Relaxed surfaces of BaZnO2 (P3121)

Miller indices refer to the conventional cell with roughly a = 5.9 Å, c = 6.7 Å. A slab's termination, or an adsorbate's site, needn't be the most stable one. Unless it was free, the lattice is the bulk crystal's, which may come from another functional.

A (12-32) slab (21 Ba, 42 O and 21 Zn atoms), relaxed in r2SCAN with the first 34 atoms held:
84
Lattice="8.9359 0 0 1.1977 13.4959 0 0 0 28.1943" pbc="T T F"
Ba 7 1.942 11.921
O 9.168 3.963 11.897
Ba 1.513 6.34 11.941
Ba 4.891 10.932 12.023
O 4.378 2.434 12.339
Zn 4.428 4.353 12.376
O 6.575 13.006 12.415
O 1.999 10.893 12.672
O 2.277 0.255 12.877
O 6.28 4.971 12.912
Zn 4.194 0.693 13.356
Zn 8.052 4.515 13.494
Ba 5.065 7.237 13.591
O 7.233 9.258 13.568
Ba 8.514 11.635 13.612
Ba 1.759 2.732 13.694
O 2.443 7.729 14.009
Zn 2.494 9.648 14.046
O 3.443 4.806 14.086
O 7.803 2.693 14.342
O 9.278 5.55 14.547
O 4.346 10.266 14.582
Zn 2.26 5.989 15.027
O 4.101 1.058 15.239
Zn 6.117 9.81 15.165
Ba 5.382 3.434 15.282
Ba 3.131 12.532 15.262
Ba 8.76 8.027 15.364
Zn 8.297 1.447 15.717
O 9.445 13.025 15.68
O 1.508 10.101 15.756
O 5.868 7.988 16.013
O 7.344 10.845 16.218
O 1.213 2.065 16.253
O 4.345 2.553 8.155
Ba 2.925 4.384 8.517
Zn 6.018 2.264 8.729
Ba 8.897 0.481 8.969
O 0.48 5.361 9.035
Zn 0.782 7.147 9.253
O 6.234 0.437 9.402
O 1.548 2.366 9.366
O 7.352 3.19 9.612
O 2.413 8.039 9.568
Zn 9.213 3.617 9.983
O 2.977 12.325 10.034
Ba 3.534 0.89 10.106
Zn 4.024 7.51 10.336
Ba 1.24 10.292 10.286
Ba 6.875 5.643 10.391
O 8.567 7.713 10.73
Zn 7.605 12.581 10.719
O 3.976 5.592 10.832
O 7.69 10.701 10.868
O 5.41 8.357 11.217
O 9.41 13.229 11.389
Zn 7.329 8.945 11.587
Zn 2.272 12.768 11.818
Zn 9.275 11.308 16.701
Zn 2.979 1.73 16.817
Ba 3.396 8.611 16.826
O 2.299 6.28 16.902
Ba 9 4.379 16.963
Ba 6.85 13.364 17.033
O 6.433 4.878 17.254
O 7.304 1.849 17.464
Zn 6.426 6.785 17.452
O 4.27 2.711 17.714
O 3.803 13.16 17.824
O 8.342 7.422 17.908
Zn 6.138 3.118 18.386
O 8.875 11.943 18.467
Ba 0.134 0.447 18.625
Zn 1.185 6.848 18.583
Zn 4.224 11.66 18.634
Ba 7.42 9.67 18.684
Ba 3.68 4.912 18.985
O 4.87 10.137 19.179
O 0.912 5.07 19.316
O 5.671 7.248 19.31
O 2.438 8.125 19.294
Zn 4.211 8.325 19.693
O 5.925 3.893 20.07
Ba 7.511 5.612 20.278

A (20-21) slab (30 Ba, 60 O and 30 Zn atoms), relaxed in r2SCAN with the first 42 atoms held:
120
Lattice="11.7599 0 0 2.94 14.3888 0 0 0 27.7066" pbc="T T F"
Ba 1.924 1.967 11.81
Ba 7.804 1.967 11.81
O 4.558 2.135 12.141
O 10.438 2.135 12.141
O 6.379 6.835 12.395
O 12.259 6.835 12.395
Zn 1.717 5.241 12.666
Zn 7.597 5.241 12.666
Zn 4.657 7.642 12.659
Zn 10.537 7.642 12.659
Ba 7.912 13.636 12.663
Ba 13.792 13.636 12.663
O 3.439 6.047 12.931
O 9.319 6.047 12.931
O 7.498 10.747 13.184
O 13.378 10.747 13.184
Ba 4.864 10.915 13.515
Ba 10.744 10.915 13.515
O 0.823 3.927 13.743
O 6.703 3.927 13.743
Zn 5.385 2.393 13.853
Zn 11.265 2.393 13.853
O 0.823 0.86 13.964
O 6.703 0.86 13.964
Ba 1.924 8.261 14.192
Ba 7.804 8.261 14.192
O 4.558 8.428 14.522
O 10.438 8.428 14.522
O 6.379 13.129 14.776
O 12.259 13.129 14.776
Ba 4.972 5.54 15.044
Ba 10.852 5.54 15.044
Zn 7.597 11.534 15.048
Zn 13.477 11.534 15.048
Zn 4.657 13.935 15.04
Zn 10.537 13.935 15.04
O 3.439 12.34 15.312
O 9.319 12.34 15.312
O 4.558 2.652 15.566
O 10.438 2.652 15.566
Ba 1.924 2.82 15.896
Ba 7.804 2.82 15.896
Ba 1.883 0.739 7.937
Zn 10.343 6.556 8.258
Zn 4.759 6.721 8.317
O 5.835 8.057 8.312
O 8.751 5.843 8.414
O 5.072 12.735 8.403
O 11.713 7.564 8.547
O 10.806 12.309 8.612
O 3.54 5.639 8.947
Ba 13.313 12.631 8.853
Ba 7.932 12.654 8.95
O 3.396 2.339 9.139
Zn 8.486 4.155 9.224
O 9.864 2.931 9.348
Zn 2.656 4.026 9.301
Ba 4.924 10.23 9.327
Ba 10.807 9.946 9.439
O 7.436 10.333 9.822
O 13.321 10.267 9.788
O 0.441 0.516 9.896
O 6.254 0.403 10.218
Zn 10.48 1.368 10.218
Ba 1.881 7.436 10.203
Ba 7.644 7.574 10.157
Zn 10.573 13.383 10.224
Zn 4.601 1.301 10.282
Zn 4.647 13.291 10.277
O 6.315 14.154 10.685
O 12.292 14.174 10.654
O 1.602 4.432 10.804
O 7.425 4.44 10.787
Ba 10.789 4.568 11.245
Ba 4.92 4.627 11.285
O 3.728 12.028 11.345
O 9.641 12.041 11.398
O 3.798 8.944 11.513
Zn 2.454 10.467 11.462
Zn 8.354 10.516 11.487
O 9.594 8.911 11.56
O 6.663 10.265 16.145
Zn 5.404 8.675 16.224
Zn 11.289 8.681 16.238
O 12.618 10.224 16.194
O 6.674 7.13 16.338
O 12.592 7.153 16.319
Ba 4.91 0.151 16.424
Ba 10.786 0.227 16.469
O 7.417 0.341 16.931
O 1.584 0.363 16.899
O 9.355 5.01 17.042
O 3.383 5.013 17.054
Zn 4.609 3.47 17.426
Zn 1.724 5.918 17.426
Zn 10.49 3.438 17.483
O 6.262 4.362 17.481
Zn 7.632 5.77 17.491
Ba 10.665 11.638 17.537
Ba 4.766 11.687 17.509
O 12.208 4.297 17.809
O 10.375 8.838 17.897
O 4.516 8.881 17.905
Ba 7.841 9.142 18.279
Zn 2.641 0.745 18.409
O 9.869 1.891 18.365
Ba 2.029 9.025 18.365
Zn 8.507 0.657 18.464
O 3.405 2.422 18.559
Ba 4.991 6.522 18.748
O 6.382 13.491 18.799
Ba 10.378 6.521 18.881
O 7.857 6.805 19.124
O 2.892 11.354 19.241
O 11.871 13.342 19.169
O 2.149 6.492 19.288
O 8.888 11.278 19.385
Zn 7.716 12.529 19.394
Zn 13.376 12.497 19.435
Ba 1.926 4.077 19.739

A (11-21) slab (12 Ba, 24 O and 12 Zn atoms), relaxed in r2SCAN with the first 19 atoms held:
48
Lattice="8.9359 0 0 3.1323 8.369 0 0 0 26.158" pbc="T T F"
Zn 6.197 0.678 11.074
O 6.446 2.632 11.541
O 1.869 0.51 11.711
Ba 3.379 6.399 11.712
O 10.148 4.413 12.093
O 6.001 6 12.22
O 8.102 8.243 12.312
Ba 8.866 2.093 12.61
Zn 5.951 4.127 12.639
Zn 6.185 7.909 12.87
O 4.099 3.629 13.288
Ba 8.621 5.978 13.607
Zn 2.328 4.191 13.768
O 2.577 6.146 14.235
Ba 5.314 1.543 14.406
O 6.936 4.024 14.405
O 6.278 7.927 14.787
O 7.936 1.144 14.914
O 10.037 3.387 15.006
O 5.991 4.992 8.264
Ba 10.36 7.29 8.556
Zn 4.303 5.441 8.66
Ba 7.233 3.083 8.977
O 4.095 7.366 8.986
O 5.422 0.754 9.279
O 8.817 5.57 9.348
O 2.946 4.738 9.697
Ba 6.829 7.029 9.676
O 9.695 2.455 9.785
Zn 0.761 0.595 9.968
Zn 10.006 4.347 10.125
Ba 3.54 2.397 10.632
O 7.978 0.051 10.911
Ba 5.024 5.62 15.036
Zn 10.996 7.618 15.317
Zn 8.098 3.049 15.536
O 9.148 7.313 16.15
Ba 1.54 1.125 16.158
Zn 7.306 7.638 16.479
O 4.466 1.473 17.083
Ba 9.949 5.012 17.129
O 2.986 7.641 17.216
O 8.502 2.848 17.414
Zn 4.096 3.106 17.589
O 6.102 6.702 17.559
Ba 7.03 0.952 17.872
O 3.515 4.724 17.897
Zn 4.317 6.501 17.887

A (11-21) slab (24 Ba, 48 O and 24 Zn atoms), relaxed in r2SCAN with the first 38 atoms held:
96
Lattice="8.9359 0 0 2.6714 16.7379 0 0 0 26.5762" pbc="T T F"
O 1.592 3.255 11.541
O 7.396 11.624 11.541
O 6.937 6.797 11.711
Ba 4.045 7.447 11.712
O 3.805 15.166 11.711
Ba 9.849 15.816 11.712
O 4.558 0.412 12.093
O 1.426 8.781 12.093
O 4.59 4.851 12.22
O 10.394 13.22 12.22
O 7.427 3.67 12.312
O 4.295 12.039 12.312
Ba 1.936 0.799 12.61
Zn 2.819 4.242 12.639
Ba 7.74 9.168 12.61
Zn 8.623 12.611 12.639
Zn 6.442 5.349 12.87
Zn 3.31 13.718 12.87
O 1.703 5.802 13.288
O 7.506 14.171 13.288
Ba 5.488 2.391 13.607
Ba 2.356 10.76 13.607
Zn 1.609 7.658 13.768
Zn 7.413 16.027 13.768
O 3.527 8.11 14.235
O 9.331 16.479 14.235
O 3.068 3.283 14.405
Ba 9.112 3.933 14.406
O 8.872 11.652 14.405
Ba 5.98 12.302 14.406
O 6.493 5.267 14.787
O 3.36 13.636 14.787
O 0.721 1.338 14.914
O 6.525 9.707 14.914
O 3.558 0.156 15.006
O 9.362 8.525 15.006
Ba 3.871 5.654 15.304
Ba 9.674 14.023 15.304
Ba 4.357 10.013 8.316
O 9.366 12.893 8.46
Ba 7.236 1.154 8.57
O 5.616 6.789 8.612
Zn 3.869 6.792 8.729
Zn 9.278 14.668 8.678
O 11.056 15.461 8.899
Ba 2.187 2.661 9.141
Ba 8.058 11.018 9.06
O 4.895 2.3 9.239
O 8.412 3.517 9.27
O 2.218 10.319 9.261
O 5.293 12.064 9.28
O 2.336 6.983 9.536
O 8.206 15.913 9.544
O 8.47 8.471 9.734
O 2.509 0.308 9.77
Ba 2.652 12.822 9.847
Ba 6.047 4.381 9.922
Zn 6.709 7.835 9.93
Zn 3.491 16.209 9.973
Zn 10.333 8.871 10.128
Zn 4.416 0.671 10.157
O 5.478 9.277 10.517
O 8.6 0.931 10.784
Ba 6.238 14.338 10.777
Ba 9.321 5.927 10.905
Zn 8.62 2.807 11.094
Zn 5.479 11.2 11.057
Zn 7.834 0.805 15.393
Zn 4.67 9.13 15.446
Zn 8.37 10.204 15.544
Zn 2.559 1.847 15.552
O 6.738 2.356 15.995
O 3.751 10.804 16.018
Ba 4.225 15.689 16.308
Ba 7.292 7.296 16.358
Zn 6.775 4.215 16.544
Zn 3.502 12.567 16.538
O 8.797 4.442 16.95
O 5.616 13.089 17.054
Ba 5.07 0.807 17.175
O 8.127 0.066 17.315
O 4.967 8.358 17.31
O 2.56 1.381 17.419
Ba 1.684 8.978 17.416
O 8.375 10.546 17.396
O 5.59 5.261 17.543
O 2.662 6.33 17.548
O 2.516 13.801 17.538
Zn 7.069 13.89 17.604
Zn 9.784 5.86 17.767
O 8.396 15.018 17.831
Ba 9.287 2.236 18.023
Zn 4.459 6.651 18.013
Ba 6.092 10.516 17.984
Zn 10.307 15.139 18.038
O 8.898 7.425 18.193

A (20-21) slab (30 Ba, 60 O and 30 Zn atoms), relaxed in r2SCAN:
120
Lattice="5.88 0 0 0 28.7776 0 0 0 27.7066" pbc="T T F"
Ba 1.788 0.735 7.925
Zn 1.377 20.986 8.134
O 5.735 20.128 8.18
Zn 4.989 6.561 8.321
O 0.278 7.812 8.276
O 2.071 27.088 8.436
O 4.575 12.272 8.48
O 2.588 22.168 8.493
Ba 2.086 12.649 8.748
O 3.518 2.174 8.919
O 3.706 5.53 8.924
Zn 5.516 18.53 9.137
Ba 4.706 26.935 9.055
Zn 2.865 3.893 9.297
Ba 5.135 10.077 9.4
Ba 1.822 24.44 9.358
O 0.818 17.194 9.567
O 1.77 10.308 9.845
O 0.426 0.435 9.915
O 4.275 24.651 9.893
Ba 2.092 7.566 10.107
Zn 4.768 13.298 10.084
Ba 4.573 21.766 10.058
O 3.34 14.726 10.186
Zn 1.697 15.645 10.185
Zn 4.597 1.271 10.288
Zn 1.72 27.643 10.331
O 0.541 14.105 10.613
O 4.463 18.946 10.698
O 1.788 4.237 10.784
O 3.415 28.448 10.76
Ba 5.106 4.677 11.299
Ba 1.933 18.8 11.284
O 0.655 26.362 11.253
O 0.685 23.281 11.438
O 3.92 8.895 11.506
Zn 2.7 10.533 11.494
O 4.019 12.021 11.481
Zn 5.254 24.769 11.538
Ba 4.879 16.198 11.611
Ba 1.965 1.886 11.953
O 4.657 2.156 12.039
O 0.681 6.791 12.196
O 1.614 16.457 12.249
O 3.399 21.269 12.374
Zn 1.634 22.031 12.529
Zn 1.925 5.248 12.612
Zn 4.863 7.655 12.616
Ba 2.186 13.59 12.557
Zn 4.644 19.653 12.554
Ba 5.001 27.976 12.786
O 3.629 6.018 12.915
O 0.464 20.43 12.942
O 1.882 10.74 13.266
O 4.56 25.082 13.301
Ba 1.882 25.337 13.512
O 0.916 3.916 13.605
Ba 5.083 10.94 13.554
O 3.703 18.362 13.659
Zn 5.438 2.458 13.82
Zn 2.498 16.718 13.887
O 0.763 0.813 14.048
O 3.856 15.259 14.102
Ba 2.143 8.236 14.153
Ba 4.822 22.617 14.195
O 4.822 8.435 14.441
O 1.62 22.871 14.405
O 0.689 13.158 14.792
O 3.404 27.523 14.765
Ba 2.061 19.977 14.921
Zn 1.923 11.52 15.091
Zn 4.865 13.928 15.094
Ba 5.126 5.586 15.15
Zn 4.574 25.922 15.178
Zn 1.704 28.3 15.153
O 0.459 26.684 15.333
O 4.554 2.719 15.458
O 3.621 12.385 15.51
O 1.717 17.02 15.668
Ba 4.905 17.29 15.754
Ba 1.939 2.977 16.095
O 1.079 7.155 16.225
Zn 5.64 8.643 16.213
O 0.98 10.281 16.2
Zn 2.314 23.185 16.168
O 3.625 24.672 16.268
Ba 4.873 0.375 16.423
Ba 2.166 14.498 16.408
O 3.595 21.591 16.454
O 4.728 14.938 16.923
O 0.475 19.506 16.947
O 1.523 0.23 17.009
O 3.481 5.071 17.093
Zn 1.657 17.905 17.419
Zn 4.66 20.31 17.375
Zn 4.637 3.531 17.522
O 0.4 4.449 17.521
Zn 1.828 5.877 17.623
Ba 5.032 11.61 17.599
Ba 1.633 26.187 17.649
O 3.366 18.741 17.792
O 1.335 23.303 17.813
O 4.71 8.867 17.862
O 3.758 1.982 18.139
Ba 2.195 9.098 18.306
Ba 4.762 23.513 18.349
Zn 5.805 15.283 18.409
Zn 2.576 0.646 18.569
Ba 1.766 21.018 18.651
O 0.766 13.646 18.783
O 0.578 17.002 18.788
Ba 5.026 6.526 18.959
O 1.635 6.904 19.226
O 5.528 25.785 19.214
O 5.011 20.865 19.27
O 3.218 11.364 19.431
Zn 2.049 12.615 19.385
O 2.795 27.825 19.526
Zn 4.317 26.967 19.572
Ba 4.728 18.441 19.782

A (10-14) slab (21 Ba, 42 O and 21 Zn atoms), relaxed in r2SCAN:
84
Lattice="5.88 0 0 0 21.4514 0 0 0 27.9412" pbc="T T F"
O 0.304 9.433 8.847
O 3.967 2.234 9.148
O 3.535 19.3 9.068
Ba 5.014 14.071 9.156
Ba 4.998 0.003 9.262
Ba 5.313 7.106 9.25
Zn 4.672 3.875 9.464
Zn 4.894 18.143 9.491
Zn 4.909 10.466 9.565
O 1.508 14.256 9.704
O 0.467 4.62 9.83
O 3.895 11.938 9.95
O 4.819 16.408 10.13
O 3.573 5.359 10.249
O 0.608 19.043 10.204
Zn 2.225 19.964 10.345
Ba 1.898 16.555 10.616
Ba 1.967 2.5 10.697
Zn 2.447 13.08 10.828
Zn 1.809 5.623 10.931
Ba 1.94 9.675 10.89
O 0.867 7.27 11.342
O 4.471 9.425 11.295
O 3.311 21.116 11.359
O 0.388 0.579 11.491
O 3.825 14.159 11.937
Zn 4.697 15.859 12.087
O 1.672 11.981 12.235
Zn 4.64 0.939 12.349
Ba 5.019 19.22 12.445
Ba 4.872 4.876 12.491
Zn 5.429 8.265 12.45
Ba 4.856 11.823 12.597
O 1.585 4.707 12.717
O 3.658 2.486 12.82
O 0.518 16.247 12.903
O 3.444 17.183 13.004
O 0.896 9.356 13.575
Ba 1.904 0.08 13.731
O 4.62 7.165 13.825
Zn 1.762 17.457 13.928
Zn 2.373 3.518 13.971
Zn 1.762 11.03 14.014
Ba 2.011 14.244 13.971
O 4.62 21.322 14.116
Ba 1.904 6.955 14.211
O 0.896 19.131 14.366
O 3.444 11.304 14.937
O 0.518 12.24 15.038
O 3.658 4.549 15.121
O 1.585 2.328 15.224
Ba 4.856 16.664 15.344
Ba 4.872 2.16 15.45
Ba 5.019 9.267 15.496
Zn 5.429 20.222 15.491
Zn 4.64 6.097 15.592
O 1.672 16.506 15.707
Zn 4.697 12.628 15.854
O 3.825 14.328 16.004
O 0.388 6.457 16.45
O 3.311 7.371 16.583
O 4.471 19.062 16.646
O 0.867 21.217 16.599
Zn 1.809 1.412 17.01
Zn 2.447 15.407 17.113
Ba 1.94 18.812 17.051
Ba 1.967 4.536 17.245
Ba 1.898 11.932 17.325
Zn 2.225 8.523 17.596
O 3.573 1.677 17.692
O 0.608 9.444 17.737
O 4.819 12.079 17.812
O 3.895 16.549 17.991
O 0.467 2.416 18.111
O 1.508 14.231 18.237
Zn 4.909 18.021 18.376
Zn 4.672 3.16 18.477
Zn 4.894 10.344 18.45
Ba 4.998 7.032 18.679
Ba 5.313 21.381 18.691
O 3.967 4.801 18.793
Ba 5.014 14.416 18.785
O 3.535 9.187 18.873
O 0.304 19.054 19.094

A (11-22) slab (30 Ba, 60 O and 30 Zn atoms), relaxed in r2SCAN with the first 48 atoms held:
120
Lattice="8.9359 0 0 0 20.3688 0 0 0 26.8769" pbc="T T F"
O 0.231 2.156 11.353
Zn 7.315 2.974 11.353
O 0.231 12.34 11.353
Zn 7.315 13.159 11.353
O 3.118 3.582 11.458
Ba 2.711 8.425 11.508
O 3.118 13.766 11.458
Ba 2.711 18.609 11.508
Ba 7.952 0 12.328
O 5.33 9.539 12.335
Ba 7.952 10.184 12.328
O 5.33 19.723 12.335
Zn 3.212 5.092 12.639
O 4.395 6.602 12.573
Zn 3.212 15.277 12.639
O 4.395 16.787 12.573
O 1.294 5.738 12.713
O 1.294 15.922 12.713
Zn 0.068 7.21 12.828
Zn 0.068 17.394 12.828
Ba 4.4 1.76 12.984
Ba 4.4 11.944 12.984
O 6.82 2.936 13.207
O 6.82 13.121 13.207
O 7.232 7.248 13.567
Zn 5.38 8.067 13.566
O 7.232 17.433 13.567
Zn 5.38 18.251 13.566
Ba 0.776 3.332 13.722
O 1.184 8.674 13.672
Ba 0.776 13.517 13.722
O 1.184 18.859 13.672
O 3.396 4.446 14.549
Ba 6.017 5.092 14.541
O 3.396 14.631 14.549
Ba 6.017 15.277 14.541
O 2.461 1.51 14.787
O 2.461 11.695 14.787
Zn 1.278 0 14.853
O 8.296 0.646 14.927
Zn 1.278 10.184 14.853
O 8.296 10.83 14.927
Zn 7.069 2.118 15.042
Zn 7.069 12.302 15.042
Ba 2.465 6.852 15.198
Ba 2.465 17.036 15.198
O 4.886 8.028 15.421
O 4.886 18.213 15.421
O 8.498 6.337 8.134
Ba 2.754 20.252 8.138
O 5.033 5.579 8.278
Zn 6.857 5.629 8.28
O 5.004 15.661 8.424
Zn 6.856 15.67 8.362
O 8.359 16.653 8.352
O 0.397 20.017 8.355
Ba 8.343 1.756 8.585
Zn 4.004 7.138 8.679
Ba 8.46 12.127 8.723
Zn 3.996 17.194 8.689
O 1.911 2.555 8.752
O 1.75 13.068 8.867
Zn 0.21 18.262 8.998
O 2.242 17.668 9.058
Zn 0.402 7.603 9.206
Ba 4.413 13.269 9.244
O 2.233 7.06 9.271
Ba 4.547 3.315 9.355
O 4.951 18.742 9.367
O 5.069 8.444 9.509
O 7.362 14.315 9.793
O 7.217 4.349 9.984
Ba 1.009 4.801 9.955
Ba 1.04 15.357 9.962
O 6.325 1.507 10.299
O 6.381 11.616 10.301
Zn 5.12 10.135 10.386
Zn 5.206 20.317 10.425
O 3.304 0.615 10.578
Zn 2 1.99 10.636
O 3.314 10.891 10.743
Zn 2.006 12.262 10.653
Ba 6.394 6.864 10.943
O 8.794 8.116 10.94
Ba 6.414 17.127 10.887
O 8.783 18.203 11
O 5.285 2.13 15.653
Zn 3.492 2.941 15.759
Zn 3.445 13.208 15.822
O 8.156 13.83 15.811
O 5.344 12.442 15.907
O 8.234 3.635 15.967
Ba 7.733 8.524 16.068
Ba 7.704 18.58 16.092
Ba 4.311 0.058 16.846
Ba 4.15 10.226 16.77
O 1.491 9.476 16.881
O 1.471 19.789 16.879
Zn 8.06 5.251 16.969
O 0.414 6.597 17.061
O 6.266 15.859 17.143
O 6.194 5.708 17.203
Zn 8.2 15.3 17.193
O 0.582 16.734 17.188
Ba 0.666 1.844 17.291
Ba 0.597 12.063 17.317
Zn 5.223 7.44 17.398
Zn 5.176 17.466 17.509
O 2.885 2.886 17.588
O 2.95 13.238 17.689
Zn 1.694 7.822 17.808
O 6.051 9.089 17.841
Zn 1.762 18.201 17.781
O 6.094 19.099 17.883
O 3.37 6.946 17.962
Ba 5.887 13.651 18.116
O 3.31 17.187 18.073
Ba 4.242 4.665 18.485
O 8.545 14.025 18.665
Ba 1.895 15.162 18.92
